Relaxed structures from a DFT study of these cases:
- an O vacancy with added 2 H near the interface of amorphous SiO2 on amorphous InGaZnO4 (model 2)
- an O vacancy near the interface of amorphous SiO2 on amorphous InGaZnO4 (model 2)

They can include metastable forms and reference structures, such as a clean host or a free molecule. Learned potentials proposed many of the starting structures, and made any amorphous part.

A periodic cell (Ga20H2In20O149Si35Zn20, charge +1, net moment 1 μB), relaxed in r2SCAN:
246
Lattice="11 0 0 0 11 0 0 0 26.7144" pbc="T T T"
O 6.979 1.448 0.142
In 8.413 5.79 0.113
O 3.51 9.038 0.134
In 10.969 9.01 0.051
Zn 9.013 1.134 0.215
O 7.24 3.948 0.545
Zn 10.714 3.49 0.598
O 6.719 6.912 0.753
Zn 5.873 0.171 0.949
O 6.761 9.476 0.909
O 9.715 10.516 0.99
Ga 2.526 10.496 1.064
Zn 2.649 7.547 1.222
O 9.704 7.768 1.273
Zn 2.34 2.54 1.676
O 3.95 6.237 1.69
O 4.201 0.048 1.768
O 9.539 2.382 1.799
O 1.427 9.16 1.802
O 1.009 4.06 1.992
O 1.584 0.835 2.105
O 9.071 5.3 2.114
In 8.459 9.197 2.258
Zn 10.53 0.697 2.43
Zn 10.688 6.533 2.35
In 7.88 3.412 2.582
In 5.716 6.644 2.59
O 1.468 6.814 2.935
O 3.498 3.298 2.95
In 2.824 5.225 3.166
O 6.586 1.975 3.361
Ga 4.538 10.246 3.421
O 7.453 7.616 3.483
Ga 1.597 8.564 3.627
O 8.92 10.776 3.551
O 6.74 5.05 3.659
O 3.498 8.756 3.735
In 0.046 3.581 3.763
O 6.328 10.144 3.753
Ga 8.48 5.954 3.85
Zn 4.793 2.381 3.985
Zn 1.9 0.742 4.123
O 0.207 1.625 4.29
Ga 7.338 0.624 4.417
O 9.139 4.033 4.406
O 4.425 6.246 4.426
O 10.041 6.728 4.438
O 3.802 0.609 4.465
O 0.873 9.983 4.608
Zn 10.1 0.095 5.135
O 1.517 4.632 5.066
Zn 6.854 8.642 5.125
Ga 5.73 5.143 5.339
Ga 3.682 7.688 5.456
O 8.623 1.296 5.649
O 4.565 3.639 5.576
O 1.748 7.76 5.554
O 5.019 8.952 5.998
O 6.173 0.859 6.147
Ga 2.764 3.685 6.12
In 0.213 6.312 6.115
O 6.621 6.679 6.239
O 8.24 9.499 6.179
In 9.035 3.196 6.397
O 7.043 4.186 6.412
In 4.291 10.975 6.441
O 2.495 1.845 6.498
Ga 1.047 9.439 6.463
O 10.976 10.953 6.938
O 3.915 6.675 7.05
Zn 6.143 2.588 7.058
O 9.521 5.242 7.161
Zn 7.855 0.318 7.277
O 2.644 9.869 7.256
Ga 0.889 1.442 7.426
O 10.874 2.958 7.436
Ga 7.688 5.69 7.426
Zn 5.513 7.714 7.546
O 10.821 8.31 7.508
Ga 8.99 8.748 7.636
O 2.747 4.167 7.902
O 8.005 2.218 8.123
O 1.001 6.124 8.223
Zn 3.326 2.314 8.425
Ga 2.902 5.986 8.385
O 4.466 0.48 8.517
O 8.215 7.27 8.467
Zn 10.975 4.504 8.581
O 5.213 2.929 8.693
O 8.329 10.054 8.838
O 1.701 1.435 9.134
O 7.111 5.073 9.232
O 5.332 8.593 9.195
In 3.504 9.696 9.161
Ga 0.617 7.809 9.281
O 2.545 7.748 9.561
Ga 5.424 4.424 9.728
Ga 8.553 2.745 9.777
O 4.165 5.768 9.827
Ga 8.707 6.131 9.926
Zn 9.782 10.624 10.03
O 0.424 9.561 10.121
O 9.932 1.565 10.193
O 9.538 4.391 10.172
In 5.187 1.351 10.333
O 10.394 7.006 10.442
In 7.001 8.972 10.366
Ga 0.671 2.072 10.492
O 1.186 3.857 10.84
O 3.525 10.808 11.012
O 7.276 2.315 11.076
O 4.474 3.294 11.062
Ga 3.823 7.193 11.081
O 7.923 7.143 11.261
O 6.103 10.718 11.305
Ga 2.89 4.074 11.604
O 8.694 9.831 11.585
In 1.607 10.239 11.697
Zn 10.648 4.644 11.873
O 5.403 7.939 11.939
H 6.012 4.968 12.024
O 0.934 1.196 12.079
In 9.701 8.09 12.237
O 2.829 8.449 12.168
O 3.067 5.845 12.269
In 7.609 0.554 12.448
Zn 6.762 3.556 12.567
In 4.474 9.805 12.713
In 6.766 6.493 12.887
O 10.926 6.302 12.99
Zn 1.679 7.24 13.148
O 2.672 3.493 13.348
O 0.408 9.037 13.319
O 6.235 2.018 13.542
O 8.105 4.748 13.509
O 10.397 3.555 13.607
O 2.469 10.593 13.765
O 8.992 0.837 13.856
In 1.036 2.183 13.862
H 10.707 6.096 13.918
O 8.348 7.554 13.89
O 5.682 10.624 14.16
In 3.478 5.133 14.303
O 5.307 6.268 14.46
Si 1.192 9.936 14.48
Si 9.184 4.123 14.568
Si 5.66 1.124 14.776
O 0.195 0.145 14.942
Si 9.553 0.074 15.127
O 2.199 6.628 15.059
O 4.185 1.625 15.238
O 9.025 9.57 15.296
Si 8.25 8.175 15.388
O 8.384 3.095 15.504
O 1.692 2.632 15.697
O 9.863 5.177 15.651
Si 5.349 7.303 15.744
O 6.663 8.207 15.744
O 4.085 8.313 15.655
O 1.514 9.041 15.778
O 6.631 1.243 16.08
Si 2.571 7.864 16.08
Si 3.201 2.503 16.155
O 3.93 4.069 16.178
O 9.228 0.831 16.508
Si 8.031 1.91 16.543
O 8.916 7.344 16.584
O 5.162 6.304 17.005
Si 9.443 5.902 17.072
Si 4.705 4.821 17.462
O 2.572 7.556 17.644
O 3.172 1.998 17.667
O 5.967 3.951 17.875
O 8.296 5.09 17.864
O 8.015 2.464 18.054
O 10.624 6.178 18.137
O 0.764 0.818 18.394
Si 7.449 3.889 18.539
O 3.66 4.883 18.659
Si 2.028 1.807 18.791
Si 2.594 7.955 19.221
O 9.886 9.799 19.229
O 1.408 3.223 19.256
Si 10.866 0.081 19.548
O 3.009 9.491 19.467
Si 10.876 6.57 19.708
O 1.144 7.561 19.785
O 2.908 1.117 19.964
O 3.662 7.076 20.034
O 7.414 3.956 20.143
Si 3.804 5.483 20.171
O 9.926 1.16 20.329
O 9.686 7.445 20.391
O 0.127 5.173 20.504
Si 2.57 10.645 20.533
Si 9.294 9.012 20.572
O 0.971 10.546 20.618
Si 1.26 4.016 20.663
O 5.263 5.253 20.74
O 7.702 9.067 20.929
O 2.654 4.767 21.037
Si 6.503 4.475 21.389
Si 9.389 0.609 21.769
O 0.985 2.884 21.781
O 9.825 9.998 21.805
O 7.767 0.554 21.859
O 3.195 10.528 21.987
O 5.89 3.244 22.234
Si 7.239 10.027 22.189
O 7.316 5.505 22.292
O 5.647 9.885 22.283
O 10.028 1.532 22.923
Si 4.416 10.621 23.018
Si 0.453 2.272 23.172
O 4.913 1.105 23.401
O 9.597 4.986 23.414
O 8.817 7.417 23.373
Si 8.253 5.899 23.546
Si 5.328 2.642 23.608
O 7.839 9.75 23.679
O 1.373 1.216 24.009
O 3.963 3.368 24.165
O 0.461 3.478 24.231
O 0.921 6.006 24.273
Si 8.859 8.691 24.374
O 3.905 9.913 24.366
Si 10.762 4.892 24.503
O 6.476 2.854 24.747
O 3.195 7.352 24.785
O 10.298 9.197 24.829
O 7.557 5.668 24.955
Si 2.042 6.372 25.38
Si 3.991 8.65 25.359
O 5.566 8.292 25.45
Si 1.197 1.257 25.634
Si 3.462 3.523 25.695
O 8.146 8.231 25.786
O 2.748 4.958 25.897
O 10.229 4.902 26.056
O 10.777 1.813 26.189
O 2.377 2.356 26.23
O 1.524 10.794 26.232
Si 6.37 2.917 26.368
Si 6.724 8.249 26.543
O 1.289 7.141 26.588
O 4.758 3.177 26.655

A periodic cell (Ga20H2In20O149Si35Zn20), relaxed in r2SCAN:
246
Lattice="11 0 0 0 11 0 0 0 26.7144" pbc="T T T"
O 6.983 1.437 0.148
In 8.386 5.768 0.065
In 10.988 9.034 0.065
Zn 9.021 1.162 0.226
O 3.529 9.048 0.153
O 7.25 3.933 0.512
Zn 10.725 3.518 0.599
O 6.696 6.891 0.725
O 6.797 9.472 0.895
Zn 5.893 0.157 0.971
O 9.735 10.55 0.982
Ga 2.542 10.513 1.092
Zn 2.657 7.559 1.23
O 9.735 7.824 1.305
Zn 2.353 2.549 1.698
O 3.955 6.235 1.67
O 4.22 0.059 1.781
O 9.548 2.413 1.792
O 1.435 9.178 1.805
O 1.021 4.075 1.994
O 1.608 0.849 2.135
O 9.069 5.329 2.073
Zn 10.7 6.556 2.344
In 8.486 9.241 2.263
Zn 10.553 0.727 2.443
In 7.89 3.442 2.572
In 5.716 6.663 2.575
O 1.486 6.831 2.922
O 3.516 3.316 2.959
In 2.834 5.24 3.164
O 6.598 2.015 3.358
O 7.462 7.647 3.437
Ga 4.561 10.267 3.446
O 8.941 10.839 3.528
O 6.751 5.077 3.626
Ga 1.612 8.582 3.627
O 3.519 8.766 3.689
O 6.363 10.207 3.731
In 0.052 3.604 3.764
Ga 8.489 5.99 3.819
Zn 4.814 2.407 4.012
Zn 1.918 0.796 4.19
O 0.2 1.648 4.28
Ga 7.362 0.683 4.424
O 9.146 4.07 4.385
O 4.436 6.268 4.393
O 10.065 6.74 4.405
O 3.837 0.632 4.473
O 0.899 10.011 4.601
O 1.527 4.652 5.046
Zn 6.889 8.685 5.09
Zn 10.085 0.096 5.151
Ga 5.734 5.163 5.315
Ga 3.71 7.723 5.427
O 1.781 7.78 5.528
O 8.643 1.357 5.641
O 4.559 3.673 5.573
O 5.033 9.017 5.92
Ga 2.758 3.671 6.097
In 0.223 6.341 6.12
O 6.653 6.745 6.124
O 8.332 9.553 6.053
O 6.18 0.97 6.199
O 2.463 1.842 6.399
In 9.055 3.269 6.405
O 7.039 4.238 6.375
Ga 1.083 9.481 6.447
In 4.322 0.049 6.471
O 0.009 10.99 6.928
O 3.977 6.692 7.002
O 9.546 5.32 7.097
Zn 6.158 2.705 7.229
O 2.693 9.889 7.23
Zn 7.869 0.417 7.277
Ga 7.733 5.79 7.322
Ga 0.909 1.496 7.41
O 10.907 3.028 7.425
O 10.847 8.328 7.418
Zn 5.566 7.763 7.47
Ga 9.014 8.822 7.558
O 2.757 4.16 7.87
O 8.025 2.317 8.088
O 1.061 6.126 8.179
Ga 2.977 5.981 8.342
O 8.19 7.39 8.385
O 4.425 0.625 8.54
Zn 3.371 2.428 8.564
Zn 0.126 4.467 8.726
O 8.356 10.143 8.725
O 5.262 3.083 8.912
O 5.428 8.823 8.985
O 1.721 1.472 9.1
O 7.214 5.179 9.056
In 3.522 9.735 9.148
Ga 0.645 7.831 9.2
O 2.577 7.77 9.502
Ga 8.547 2.745 9.787
O 4.218 5.787 9.761
Ga 8.727 6.15 9.833
Ga 5.639 4.608 9.901
Zn 9.823 10.583 9.948
O 0.513 9.601 9.984
O 9.915 1.527 10.121
O 9.507 4.387 10.178
O 10.332 7.098 10.249
In 7.002 8.963 10.303
In 5.238 1.333 10.39
Ga 0.643 1.983 10.479
O 1.056 3.816 10.672
O 7.231 2.132 10.931
O 3.484 10.693 11.008
Ga 3.66 7.12 11.064
O 7.9 7.092 11.215
O 4.2 2.986 11.296
O 6.07 10.619 11.35
O 8.713 9.783 11.429
H 6.169 4.901 11.47
Ga 2.674 3.969 11.641
O 5.309 7.878 11.717
In 1.568 10.13 11.715
Zn 10.651 4.634 11.933
O 0.881 1.103 12.047
O 2.866 5.769 12.099
In 9.676 8.045 12.209
O 2.722 8.327 12.241
In 7.657 0.579 12.316
In 4.418 9.665 12.691
In 6.663 6.55 12.797
O 10.701 6.3 12.888
Zn 5.266 3.356 13.027
Zn 1.51 6.954 13.183
O 2.176 3.609 13.35
O 0.302 9.059 13.261
O 6.104 1.703 13.46
O 10.235 3.367 13.601
H 9.157 5.824 13.604
O 8.937 0.555 13.826
O 8.419 5.19 13.821
O 8.121 7.851 13.806
O 2.408 10.536 13.758
In 0.922 2.05 13.891
In 3.729 5.019 14.176
O 5.465 10.356 14.295
O 5.356 6.672 14.365
Si 1.14 9.842 14.457
Si 9.23 4.016 14.7
Si 5.552 0.884 14.777
O 0.168 0.052 14.986
O 2.404 6.531 14.994
O 4.144 1.576 15.227
Si 9.53 10.97 15.168
O 8.075 3.07 15.308
Si 8.232 8.139 15.405
O 9.08 9.49 15.587
O 1.617 2.396 15.738
O 1.462 8.867 15.692
Si 5.372 7.405 15.811
O 4.086 8.384 15.879
O 6.579 1.069 16.036
O 9.995 4.676 15.986
Si 2.587 7.764 16.056
O 6.746 8.193 16.067
Si 3.13 2.408 16.171
O 3.766 3.978 16.242
O 9.029 7.021 16.238
O 9.215 0.942 16.41
Si 7.914 1.891 16.429
O 5.098 6.199 16.879
Si 9.441 5.734 17.101
Si 4.6 4.766 17.423
O 2.446 7.452 17.632
O 3.152 1.884 17.69
O 7.938 2.475 17.932
O 5.862 3.899 17.864
O 8.174 5.119 17.902
O 10.518 6.17 18.217
O 0.72 0.778 18.44
Si 7.348 3.862 18.493
O 3.623 4.888 18.677
Si 2.005 1.755 18.808
Si 2.527 7.909 19.183
O 1.41 3.187 19.27
O 9.845 9.765 19.291
O 2.925 9.459 19.413
Si 10.831 0.045 19.593
Si 10.832 6.541 19.767
O 1.1 7.53 19.823
O 2.863 1.07 20.007
O 3.621 7.081 20.026
O 7.33 3.869 20.105
Si 3.785 5.49 20.172
O 9.896 1.13 20.377
O 0.114 5.134 20.541
O 9.666 7.418 20.493
Si 2.53 10.581 20.527
Si 9.273 8.985 20.642
Si 1.265 3.991 20.67
O 0.933 10.5 20.663
O 5.246 5.284 20.76
O 7.681 9.053 20.995
O 2.649 4.756 21.052
Si 6.479 4.455 21.358
Si 9.377 0.593 21.825
O 0.993 2.856 21.791
O 7.755 0.544 21.939
O 9.801 9.98 21.873
O 3.184 10.414 21.967
O 5.855 3.252 22.237
O 7.362 5.459 22.231
O 5.641 9.87 22.348
Si 7.229 10.013 22.254
O 10.033 1.526 22.965
Si 4.376 10.602 23.016
Si 0.464 2.265 23.187
O 4.823 1.114 23.348
O 9.628 4.982 23.395
O 8.812 7.396 23.367
Si 8.263 5.867 23.504
Si 5.287 2.631 23.595
O 7.83 9.722 23.742
O 1.386 1.213 24.028
O 3.945 3.379 24.177
O 0.487 3.484 24.236
O 0.942 6.014 24.276
Si 8.87 8.653 24.389
O 3.874 9.932 24.39
Si 10.784 4.898 24.494
O 6.444 2.792 24.736
O 3.217 7.356 24.807
O 10.307 9.162 24.841
O 7.545 5.611 24.901
Si 2.054 6.382 25.392
O 5.584 8.332 25.442
Si 3.999 8.666 25.374
Si 1.207 1.266 25.653
Si 3.462 3.531 25.71
O 8.166 8.149 25.795
O 2.749 4.965 25.916
O 10.232 4.916 26.041
O 10.788 1.833 26.194
O 2.383 2.364 26.25
O 1.534 10.806 26.256
Si 6.366 2.895 26.357
Si 6.737 8.242 26.54
O 1.296 7.154 26.593
O 4.762 3.182 26.661

A periodic cell (Ga20H2In20O149Si35Zn20), relaxed in r2SCAN:
246
Lattice="11 0 0 0 11 0 0 0 26.7144" pbc="T T T"
In 10.982 9.03 0.049
In 8.406 5.813 0.095
O 3.512 9.046 0.126
Zn 9.02 1.159 0.219
O 6.988 1.464 0.161
O 7.241 3.968 0.542
Zn 10.721 3.515 0.597
O 6.683 6.92 0.721
O 6.788 9.497 0.886
Zn 5.897 0.189 0.992
O 9.729 10.54 0.973
Ga 2.537 10.502 1.074
Zn 2.653 7.555 1.222
O 9.717 7.802 1.275
Zn 2.351 2.542 1.686
O 3.952 6.235 1.67
O 4.212 0.049 1.774
O 9.548 2.406 1.791
O 1.431 9.169 1.799
O 1.025 4.065 1.985
O 1.601 0.839 2.111
O 9.082 5.329 2.084
In 8.476 9.234 2.248
Zn 10.697 6.561 2.345
Zn 10.547 0.718 2.432
In 7.894 3.438 2.575
In 5.714 6.664 2.57
O 3.522 3.308 2.938
O 1.483 6.823 2.915
In 2.835 5.232 3.161
O 6.599 2 3.344
O 7.466 7.641 3.434
Ga 4.559 10.254 3.437
O 8.95 10.819 3.526
O 6.752 5.077 3.617
Ga 1.616 8.569 3.626
O 3.52 8.755 3.687
O 6.364 10.191 3.704
In 0.066 3.599 3.761
Ga 8.492 5.984 3.826
Zn 4.81 2.394 3.991
Zn 1.922 0.764 4.146
O 0.225 1.642 4.27
Ga 7.366 0.664 4.41
O 9.158 4.066 4.374
O 4.43 6.265 4.398
O 10.063 6.745 4.411
O 3.829 0.619 4.469
O 0.905 10 4.598
O 1.544 4.645 5.03
Zn 10.108 0.109 5.142
Zn 6.89 8.678 5.083
Ga 5.738 5.168 5.302
Ga 3.708 7.712 5.441
O 1.783 7.769 5.527
O 8.656 1.359 5.614
O 4.567 3.669 5.553
O 5.038 9.004 5.912
O 6.192 0.922 6.143
Ga 2.764 3.68 6.103
In 0.207 6.342 6.131
O 6.651 6.736 6.127
O 8.312 9.559 6.066
O 7.059 4.245 6.342
In 9.085 3.266 6.389
In 4.325 0.019 6.464
O 2.523 1.844 6.471
Ga 1.091 9.477 6.451
O 0.032 10.997 6.92
O 3.978 6.708 7.036
Zn 6.165 2.679 7.074
O 9.529 5.304 7.104
O 2.704 9.86 7.245
Zn 7.896 0.409 7.255
Ga 7.709 5.76 7.344
Ga 0.917 1.496 7.449
O 10.971 3.06 7.351
O 10.838 8.322 7.398
Zn 5.587 7.762 7.472
Ga 9.013 8.809 7.555
O 2.756 4.181 7.871
O 8.015 2.321 8.037
O 1.052 6.139 8.175
Ga 2.963 5.997 8.363
O 8.189 7.361 8.36
O 4.484 0.556 8.541
Zn 3.399 2.376 8.454
O 5.268 3.055 8.719
Zn 0.155 4.448 8.725
O 8.37 10.134 8.731
O 5.443 8.793 9.001
O 1.789 1.464 9.114
O 7.123 5.194 9.121
Ga 0.623 7.817 9.202
In 3.541 9.707 9.168
O 2.561 7.754 9.561
Ga 8.618 2.754 9.713
O 10.037 1.584 9.825
Ga 8.691 6.177 9.845
Ga 5.544 4.524 9.88
O 4.113 5.722 9.854
O 0.483 9.57 9.956
Zn 9.842 10.651 9.97
In 5.409 1.408 10.245
O 9.491 4.418 10.151
O 10.324 7.08 10.261
In 7.042 9.038 10.268
Ga 0.708 1.954 10.504
O 1.053 3.827 10.617
O 7.354 2.093 10.877
O 3.416 10.64 11.022
O 4.574 3.315 11.077
Ga 3.576 7.1 11.15
O 7.892 7.23 11.163
O 6.056 10.669 11.313
Ga 2.777 3.997 11.424
O 8.733 9.864 11.455
H 6.258 5.076 11.705
In 1.515 10.061 11.707
O 5.225 7.877 11.76
Zn 10.642 4.662 11.89
O 0.467 0.881 11.959
O 2.728 5.696 12.163
In 9.653 8.062 12.207
In 7.64 0.603 12.354
O 2.677 8.311 12.353
O 2.656 2.566 12.537
In 4.435 9.694 12.645
In 6.65 6.524 12.729
O 10.685 6.308 12.882
Zn 4.606 2.987 13.117
Zn 1.443 6.986 13.29
O 0.281 9.031 13.337
O 6.034 1.723 13.448
O 10.458 3.337 13.585
In 1.098 1.845 13.713
H 9.226 5.76 13.669
O 2.27 10.704 13.746
O 8.124 7.756 13.796
O 8.551 5.068 13.891
O 8.755 0.442 13.98
In 3.815 5.135 14.223
O 5.433 10.356 14.297
O 5.438 6.615 14.436
Si 1.097 9.882 14.491
Si 9.438 3.931 14.719
Si 5.559 0.884 14.781
O 0.117 0.083 15.038
O 2.415 6.58 15.051
O 4.143 1.584 15.215
Si 9.49 10.867 15.247
O 1.825 2.892 15.287
O 8.334 2.932 15.357
Si 8.282 8.034 15.394
O 9.234 9.316 15.57
O 1.554 8.958 15.72
Si 5.442 7.409 15.855
O 4.154 8.385 15.901
O 6.561 1.123 16.041
O 10.174 4.615 16.022
Si 3.163 2.561 16.057
Si 2.639 7.82 16.098
O 6.81 8.218 16.064
O 9 6.869 16.224
O 3.96 4.001 16.314
Si 7.957 1.815 16.479
O 9.122 0.707 16.567
O 5.194 6.252 16.98
Si 9.556 5.657 17.114
O 2.87 1.904 17.48
Si 4.71 4.809 17.509
O 2.493 7.511 17.674
O 7.944 2.405 17.982
O 5.96 3.963 17.997
O 8.361 5.003 17.988
O 10.608 6.222 18.203
O 0.595 0.826 18.402
Si 7.452 3.814 18.577
Si 1.885 1.797 18.726
O 3.651 4.904 18.7
O 1.347 3.23 19.247
Si 2.561 7.93 19.238
O 9.812 9.773 19.291
O 2.97 9.475 19.472
Si 10.772 0.07 19.582
Si 10.859 6.574 19.77
O 2.836 1.113 19.85
O 1.123 7.568 19.864
O 3.635 7.075 20.083
O 7.415 3.834 20.19
Si 3.799 5.48 20.205
O 9.843 1.144 20.383
O 9.668 7.43 20.481
Si 2.525 10.664 20.487
O 0.12 5.168 20.556
Si 9.257 8.989 20.643
O 0.927 10.563 20.617
Si 1.249 4.003 20.669
O 5.264 5.238 20.769
O 7.665 9.047 20.999
O 2.65 4.733 21.058
Si 6.498 4.426 21.393
Si 9.347 0.596 21.833
O 0.968 2.851 21.775
O 7.726 0.541 21.943
O 9.793 9.988 21.868
O 3.181 10.621 21.938
Si 7.195 10.011 22.247
O 5.863 3.214 22.254
O 7.328 5.458 22.284
O 5.603 9.876 22.32
O 10.012 1.528 22.968
Si 4.362 10.632 23.014
Si 0.447 2.264 23.178
O 9.615 4.985 23.405
O 8.806 7.404 23.369
O 4.885 1.09 23.462
Si 8.256 5.877 23.532
Si 5.312 2.629 23.633
O 7.799 9.721 23.732
O 1.372 1.212 24.017
O 3.955 3.374 24.184
O 0.478 3.482 24.226
O 0.938 6.008 24.272
O 3.807 9.885 24.325
Si 8.854 8.668 24.382
Si 10.777 4.896 24.497
O 6.469 2.847 24.761
O 3.228 7.321 24.807
O 10.291 9.183 24.829
O 7.558 5.639 24.939
Si 3.983 8.658 25.349
Si 2.05 6.367 25.39
O 5.575 8.366 25.424
Si 1.199 1.26 25.642
Si 3.46 3.522 25.714
O 8.153 8.18 25.793
O 2.733 4.948 25.922
O 10.234 4.916 26.046
O 10.784 1.831 26.188
O 2.384 2.347 26.24
O 1.521 10.797 26.242
Si 6.371 2.926 26.38
Si 6.721 8.268 26.53
O 1.293 7.153 26.583
O 4.759 3.183 26.671

A periodic cell (Ga20H2In20O149Si35Zn20, charge +4), relaxed in r2SCAN:
246
Lattice="11 0 0 0 11 0 0 0 26.7144" pbc="T T T"
O 4.759 3.171 0.008
In 10.915 9.147 0.021
In 8.389 5.898 0.14
O 1.32 6.991 0.09
Zn 9.002 1.201 0.228
O 7.02 1.54 0.227
Zn 10.731 3.502 0.554
O 7.231 4.045 0.629
O 6.632 6.978 0.716
Zn 5.851 0.211 0.846
O 6.742 9.53 0.869
Ga 2.508 10.581 1.041
O 9.685 10.594 1.044
Zn 2.86 7.74 1.119
O 9.737 7.833 1.216
Zn 2.401 2.563 1.65
O 4.203 0.102 1.725
O 3.925 6.324 1.721
Zn 0.012 6.415 1.673
O 1.503 9.143 1.765
O 9.63 2.475 1.878
O 1.06 4.168 1.924
O 1.586 0.882 2.125
O 9.191 5.413 2.165
In 8.435 9.254 2.232
Zn 10.537 0.721 2.474
In 7.941 3.492 2.608
In 5.761 6.618 2.581
O 3.475 3.335 2.995
In 2.771 5.288 3.122
O 1.176 6.754 3.225
Ga 4.573 10.213 3.334
O 7.533 7.637 3.442
O 6.674 2.06 3.462
In 0.097 3.524 3.639
Ga 1.625 8.558 3.576
O 3.556 8.69 3.619
O 8.932 10.836 3.607
O 6.845 5.086 3.658
O 6.373 10.164 3.653
Zn 4.813 2.336 3.866
Ga 8.643 6.055 3.89
Zn 1.92 0.751 4.163
O 0.196 1.615 4.313
O 3.855 0.565 4.394
Ga 7.365 0.633 4.433
O 9.288 4.091 4.422
O 4.447 6.155 4.404
O 0.918 9.963 4.594
O 1.653 4.569 5.039
Zn 6.879 8.674 5.025
Zn 10.084 0.105 5.188
Ga 5.796 5.06 5.271
O 9.614 6.668 5.329
Ga 3.774 7.634 5.399
O 4.717 3.503 5.615
O 1.902 7.817 5.552
O 8.613 1.346 5.852
In 0.53 6.288 5.876
O 5.056 8.922 5.896
O 6.196 0.713 6.106
Ga 2.873 3.549 6.083
O 8.286 9.476 6.066
O 6.594 6.552 6.187
O 2.508 1.734 6.324
In 9.162 3.281 6.356
O 7.154 4.062 6.404
In 4.255 10.949 6.381
Ga 1.089 9.448 6.453
Zn 6.185 2.482 6.861
O 0.024 10.958 6.921
O 3.957 6.64 7.067
O 0.036 3.078 7.223
Zn 7.828 0.165 7.263
Ga 0.939 1.472 7.326
O 2.686 9.845 7.286
Zn 5.572 7.685 7.441
Ga 9.041 8.564 7.428
Ga 7.534 5.604 7.478
O 10.895 8.286 7.451
O 3.018 4.016 7.87
O 1.112 6.046 8.016
O 9.193 4.849 8.062
Ga 2.962 5.862 8.336
O 4.506 0.584 8.43
O 8.089 7.272 8.394
O 7.267 1.959 8.613
Zn 0.107 4.466 8.604
Zn 3.406 2.257 8.703
O 8.412 9.933 8.688
O 1.689 1.444 9.045
O 5.395 8.681 8.995
O 6.709 5.191 9.153
Ga 0.614 7.705 9.177
In 3.546 9.647 9.15
O 9.926 1.5 9.647
O 2.565 7.626 9.651
Ga 8.712 5.846 9.784
Zn 9.874 10.518 9.839
Ga 8.475 2.572 9.944
In 5.868 1.056 9.969
O 0.467 9.419 10.042
O 4.7 2.781 10.136
Ga 5.412 4.457 10.122
O 3.712 5.374 10.112
O 10.324 6.813 10.143
In 7.173 8.677 10.05
Ga 0.558 2.02 10.345
O 0.802 3.924 10.465
O 8.975 4.187 10.724
O 3.416 10.624 10.983
O 7.869 6.92 11.139
O 6.179 10.334 11.112
Ga 2.453 4.375 11.187
Ga 3.495 7.124 11.305
O 7.505 1.835 11.406
O 8.825 9.577 11.39
H 3.472 2.278 11.679
In 1.494 10.124 11.707
O 5.21 7.72 11.829
O 0.514 1.019 11.858
O 5.901 4.623 11.965
O 2.737 2.784 12.058
In 9.696 7.822 12.104
Zn 10.222 4.643 12.184
H 5.462 3.95 12.541
O 2.771 5.689 12.466
O 2.731 8.419 12.464
In 4.537 9.701 12.526
In 7.646 10.953 12.475
O 10.864 6.314 12.829
In 6.678 6.452 12.81
Zn 7.471 3.134 12.898
O 0.347 9.127 13.373
Zn 1.359 7.26 13.474
In 1.25 1.95 13.577
O 5.815 2.611 13.703
O 10.675 3.337 13.74
O 8.486 4.576 13.652
O 2.178 10.985 13.746
O 8.212 7.542 13.759
O 5.714 10.945 13.765
O 8.696 0.547 14.031
In 3.422 5.222 14.419
O 5.285 6.314 14.433
Si 1.063 10.072 14.525
Si 5.591 1.339 14.675
O 2.428 3.354 14.678
Si 9.54 3.951 14.782
O 0.025 0.195 15.077
O 2.203 6.713 15.211
Si 8.261 7.976 15.336
Si 9.422 10.857 15.28
O 4.118 1.462 15.372
O 9.225 9.26 15.386
O 8.682 2.879 15.619
O 4.132 8.408 15.617
Si 5.374 7.374 15.72
O 6.694 8.272 15.676
O 1.62 9.201 15.744
O 6.586 1.351 15.949
Si 3.294 2.719 15.915
O 10.221 4.93 15.888
Si 2.631 8.011 16.136
O 4.214 4.092 16.2
O 8.723 6.9 16.418
Si 7.995 1.788 16.607
O 8.95 0.493 16.668
O 5.188 6.412 16.997
O 2.325 2.318 17.085
Si 9.603 5.761 17.163
Si 4.871 4.911 17.505
O 2.64 7.76 17.699
O 6.188 4.167 17.931
O 7.901 2.32 18.115
O 8.679 4.838 18.098
O 10.68 6.434 18.155
O 0.45 0.964 18.291
Si 1.728 1.952 18.538
O 3.75 4.88 18.633
Si 7.587 3.803 18.662
O 1.253 3.318 19.238
Si 2.67 8.049 19.304
O 9.864 9.874 19.281
O 2.885 1.2 19.39
Si 10.763 0.208 19.558
O 3.112 9.563 19.602
Si 10.925 6.714 19.756
O 1.214 7.676 19.866
O 3.729 7.079 20.025
Si 3.84 5.481 20.159
O 7.457 3.841 20.257
O 9.834 1.26 20.381
Si 2.617 10.909 20.355
O 0.132 5.295 20.524
O 9.734 7.547 20.474
O 1.019 10.815 20.526
Si 9.303 9.098 20.631
Si 1.22 4.098 20.656
O 5.278 5.184 20.756
O 2.655 4.78 20.982
O 7.709 9.135 20.96
Si 6.501 4.41 21.441
O 3.307 0.129 21.788
Si 9.348 0.693 21.827
O 0.955 2.98 21.799
O 9.846 10.099 21.848
O 7.73 0.616 21.934
O 5.589 9.962 22.197
Si 7.186 10.085 22.19
O 5.88 3.179 22.288
O 7.28 5.462 22.354
Si 4.382 10.741 22.919
O 9.995 1.629 22.972
Si 0.431 2.351 23.18
O 8.783 7.429 23.379
O 9.586 5.014 23.466
O 5.011 1.049 23.648
Si 8.226 5.911 23.573
Si 5.37 2.619 23.691
O 7.76 9.759 23.684
O 1.347 1.268 24.007
O 3.705 9.813 24.066
O 3.979 3.335 24.209
O 0.467 3.53 24.289
O 0.9 6.063 24.387
Si 8.807 8.718 24.352
Si 10.747 4.936 24.548
O 6.507 2.939 24.822
O 10.244 9.251 24.815
O 3.162 7.33 24.918
O 7.546 5.699 24.999
Si 3.941 8.723 25.222
O 5.531 8.436 25.372
Si 2.043 6.316 25.494
Si 1.156 1.286 25.618
Si 3.477 3.484 25.724
O 8.11 8.255 25.78
O 2.75 4.902 25.955
O 10.22 4.971 26.122
O 10.742 1.846 26.196
O 1.423 10.817 26.246
O 2.379 2.318 26.262
Si 6.387 2.996 26.432
Si 6.668 8.315 26.488
O 3.497 9.217 26.705
